Relaxed structures: Nb2Cu3Al

In Nb2Cu3Al, one Nb atom in 12 was replaced by Zr or Hf. All runs used one cell of 36 atoms, in which the atoms and the lattice relaxed.

Nb2Cu3Al (P63/mmc), spin-polarized, relaxed in r2SCAN+rVV10:
{"group": "P6_3/mmc", "cell": {"a": 4.94, "c": 7.914}, "sites": [["Al", "2a", 0, 0, 0], ["Cu", "6h", 0.1712, 0.3425, 0.25], ["Nb", "4f", "1/3", "2/3", 0.564]]}

Nb2Cu3Al (P63/mmc), spin-polarized, relaxed in HSE06:
{"group": "P6_3/mmc", "cell": {"a": 4.971, "c": 7.958}, "sites": [["Al", "2a", 0, 0, 0], ["Cu", "6h", 0.1712, 0.3424, 0.75], ["Nb", "4f", "1/3", "2/3", 0.0645]]}

Nb2Cu3Al (P63/mmc), spin-polarized, relaxed in HSEsol:
{"group": "P6_3/mmc", "cell": {"a": 4.929, "c": 7.886}, "sites": [["Al", "2a", 0, 0, 0], ["Cu", "6h", 0.1713, 0.3426, 0.75], ["Nb", "4f", "1/3", "2/3", 0.0646]]}

Zr substituting for Nb in Nb2Cu3Al (P63/mmc), 1 in 12, spin-polarized, relaxed in r2SCAN:
{"group": "P31m", "cell": {"a": 8.612, "c": 7.955}, "sites": [["Al", "3c", 0, 0.3348, 0.5008], ["Al", "3c", 0, 0.3369, 0.0005], ["Cu", "3c", 0, 0.1637, 0.2506], ["Cu", "3c", 0, 0.5052, 0.7498], ["Cu", "6d", 0.1634, 0.8279, 0.7495], ["Cu", "6d", 0.1715, 0.5049, 0.2507], ["Nb", "1a", 0, 0, 0.5549], ["Nb", "2b", "1/3", "2/3", 0.562], ["Nb", "2b", "1/3", "2/3", 0.9346], ["Nb", "3c", 0, 0.6628, 0.0663], ["Nb", "3c", 0, 0.668, 0.4372], ["Zr", "1a", 0, 0, 0.9352]]}

Zr substituting for Nb in Nb2Cu3Al (P63/mmc), 1 in 12, spin-polarized, relaxed in PBEsol:
{"group": "P31m", "cell": {"a": 8.551, "c": 7.929}, "sites": [["Al", "3c", 0, 0.6615, 0.9999], ["Al", "3c", 0, 0.6665, 0.4995], ["Cu", "3c", 0, 0.4945, 0.2489], ["Cu", "3c", 0, 0.8364, 0.754], ["Cu", "6d", 0.1629, 0.3348, 0.249], ["Cu", "6d", 0.1714, 0.6662, 0.7497], ["Nb", "1a", 0, 0, 0.4655], ["Nb", "2b", "1/3", "2/3", 0.0687], ["Nb", "2b", "1/3", "2/3", 0.4465], ["Nb", "3c", 0, 0.3339, 0.5514], ["Nb", "3c", 0, 0.3364, 0.9259], ["Zr", "1a", 0, 0, 0.0727]]}

Zr substituting for Nb in Nb2Cu3Al (P63/mmc), 1 in 12, spin-polarized, relaxed in r2SCAN+rVV10:
{"group": "P31m", "cell": {"a": 8.585, "c": 7.934}, "sites": [["Al", "3c", 0, 0.3347, 0.5008], ["Al", "3c", 0, 0.3369, 0.0004], ["Cu", "3c", 0, 0.1636, 0.2507], ["Cu", "3c", 0, 0.5052, 0.7498], ["Cu", "6d", 0.1634, 0.8279, 0.7495], ["Cu", "6d", 0.1714, 0.5049, 0.2506], ["Nb", "1a", 0, 0, 0.5556], ["Nb", "2b", "1/3", "2/3", 0.5622], ["Nb", "2b", "1/3", "2/3", 0.9344], ["Nb", "3c", 0, 0.6629, 0.0664], ["Nb", "3c", 0, 0.668, 0.437], ["Zr", "1a", 0, 0, 0.9352]]}

Zr substituting for Nb in Nb2Cu3Al (P63/mmc), 1 in 12, spin-polarized, relaxed in HSE06:
{"group": "P31m", "cell": {"a": 8.65, "c": 7.974}, "sites": [["Al", "3c", 0, 0.6601, 0.5003], ["Al", "3c", 0, 0.6643, 0.0007], ["Cu", "3c", 0, 0.494, 0.7515], ["Cu", "3c", 0, 0.8357, 0.2514], ["Cu", "6d", 0.1638, 0.3354, 0.7487], ["Cu", "6d", 0.1713, 0.6663, 0.25], ["Nb", "1a", 0, 0, 0.553], ["Nb", "2b", "1/3", "2/3", 0.5596], ["Nb", "2b", "1/3", "2/3", 0.9355], ["Nb", "3c", 0, 0.3292, 0.4352], ["Nb", "3c", 0, 0.3377, 0.0696], ["Zr", "1a", 0, 0, 0.9379]]}

Hf substituting for Nb in Nb2Cu3Al (P63/mmc), 1 in 12, spin-polarized, relaxed in r2SCAN:
{"group": "P31m", "cell": {"a": 8.604, "c": 7.951}, "sites": [["Al", "3c", 0, 0.6635, 0.9995], ["Al", "3c", 0, 0.6655, 0.4994], ["Cu", "3c", 0, 0.4949, 0.2502], ["Cu", "3c", 0, 0.8367, 0.7504], ["Cu", "6d", 0.1628, 0.3344, 0.2499], ["Cu", "6d", 0.1714, 0.6665, 0.7494], ["Hf", "1a", 0, 0, 0.0646], ["Nb", "1a", 0, 0, 0.4446], ["Nb", "2b", "1/3", "2/3", 0.0655], ["Nb", "2b", "1/3", "2/3", 0.4375], ["Nb", "3c", 0, 0.332, 0.5628], ["Nb", "3c", 0, 0.3367, 0.9341]]}

Hf substituting for Nb in Nb2Cu3Al (P63/mmc), 1 in 12, spin-polarized, relaxed in PBEsol:
{"group": "P31m", "cell": {"a": 8.547, "c": 7.92}, "sites": [["Al", "3c", 0, 0.6619, 0], ["Al", "3c", 0, 0.6669, 0.4996], ["Cu", "3c", 0, 0.4947, 0.2493], ["Cu", "3c", 0, 0.8366, 0.7549], ["Cu", "6d", 0.1621, 0.3336, 0.2486], ["Cu", "6d", 0.1715, 0.6661, 0.7495], ["Hf", "1a", 0, 0, 0.0712], ["Nb", "1a", 0, 0, 0.465], ["Nb", "2b", "1/3", "2/3", 0.0679], ["Nb", "2b", "1/3", "2/3", 0.4446], ["Nb", "3c", 0, 0.334, 0.5526], ["Nb", "3c", 0, 0.3365, 0.9271]]}

Hf substituting for Nb in Nb2Cu3Al (P63/mmc), 1 in 12, spin-polarized, relaxed in r2SCAN+rVV10:
{"group": "P31m", "cell": {"a": 8.58, "c": 7.927}, "sites": [["Al", "3c", 0, 0.3344, 0.5006], ["Al", "3c", 0, 0.3364, 0.0005], ["Cu", "3c", 0, 0.1632, 0.2496], ["Cu", "3c", 0, 0.5051, 0.7498], ["Cu", "6d", 0.1628, 0.8284, 0.7501], ["Cu", "6d", 0.1714, 0.5049, 0.2506], ["Hf", "1a", 0, 0, 0.9354], ["Nb", "1a", 0, 0, 0.5557], ["Nb", "2b", "1/3", "2/3", 0.5627], ["Nb", "2b", "1/3", "2/3", 0.9343], ["Nb", "3c", 0, 0.6633, 0.0661], ["Nb", "3c", 0, 0.668, 0.4371]]}

Hf substituting for Nb in Nb2Cu3Al (P63/mmc), 1 in 12, spin-polarized, relaxed in HSE06:
{"group": "P31m", "cell": {"a": 8.644, "c": 7.975}, "sites": [["Al", "3c", 0, 0.6607, 0.4998], ["Al", "3c", 0, 0.6645, 0.9992], ["Cu", "3c", 0, 0.4941, 0.2486], ["Cu", "3c", 0, 0.8361, 0.7495], ["Cu", "6d", 0.1634, 0.3347, 0.2508], ["Cu", "6d", 0.1712, 0.6664, 0.7499], ["Hf", "1a", 0, 0, 0.0627], ["Nb", "1a", 0, 0, 0.4469], ["Nb", "2b", "1/3", "2/3", 0.0647], ["Nb", "2b", "1/3", "2/3", 0.4402], ["Nb", "3c", 0, 0.3293, 0.5646], ["Nb", "3c", 0, 0.3373, 0.9303]]}
